Relaxed crystal structures

Ba4Pd (Cmcm), relaxed in r2SCAN:
{"group": "Cmcm", "cell": {"a": 4.53, "b": 49.476, "c": 4.689}, "sites": [["Ba", "4c", 0, 0.0308, 0.25], ["Ba", "4c", 0, 0.4137, 0.25], ["Ba", "4c", 0, 0.1512, 0.25], ["Ba", "4c", 0, 0.2832, 0.25], ["Pd", "4c", 0, 0.481, 0.25]]}

BaPt4Ge12 (Im-3), no spin, relaxed in r2SCAN:
{"group": "Im-3", "cell": {"a": 8.717}, "sites": [["Ba", "2a", 0, 0, 0], ["Pt", "8c", 0.25, 0.25, 0.25], ["Ge", "24g", 0, 0.1519, 0.3566]]}

BaPd4Ge12 (Im-3), relaxed in PBEsol:
{"group": "Im-3", "cell": {"a": 8.661}, "sites": [["Ba", "2a", 0, 0, 0], ["Pd", "8c", 0.25, 0.25, 0.25], ["Ge", "24g", 0, 0.153, 0.3561]]}

Ba3PdGe2 (Cmcm), relaxed in r2SCAN:
{"group": "Cmcm", "cell": {"a": 5.015, "b": 11.32, "c": 13.86}, "sites": [["Ba", "4c", 0, 0.151, 0.25], ["Ba", "8f", 0, 0.1371, 0.5788], ["Pd", "4c", 0, 0.4596, 0.25], ["Ge", "8f", 0, 0.4428, 0.5848]]}
